Relaxed structures from a DFT study of gaseous CH2Cl2; name: dichloromethane

They can include metastable forms and fragments. An ion may have rearranged or come apart. Learned potentials proposed many of the starting structures.

The neutral form of CH2Cl2 (1 C, 2 Cl and 2 H atoms, singlet), relaxed in ωB97X-D3(BJ):
5
pbc="F F F"
C -0.146 -0.015 -0.02
H -0.659 -0.967 -0.102
H -0.839 0.817 -0.099
Cl 0.629 0.06 1.563
Cl 1.015 0.105 -1.342

The cation of CH2Cl2 (1 C, 2 Cl and 2 H atoms, charge +1, doublet), relaxed in ωB97X-D3(BJ):
5
pbc="F F F"
C 0.079 0.175 0.194
H -0.298 0.107 1.21
H 0.784 0.975 -0.013
Cl 0.663 -1.385 -0.395
Cl -1.228 0.128 -0.996

The anion of CH2Cl2 (1 C, 2 Cl and 2 H atoms, charge -1, doublet), relaxed in ωB97X-D3(BJ):
5
pbc="F F F"
C -0.317 0.392 -0.337
H 0.22 -0.335 0.273
H -0.778 1.295 0.036
Cl 1.246 -1.543 2.063
Cl -0.372 0.191 -2.035
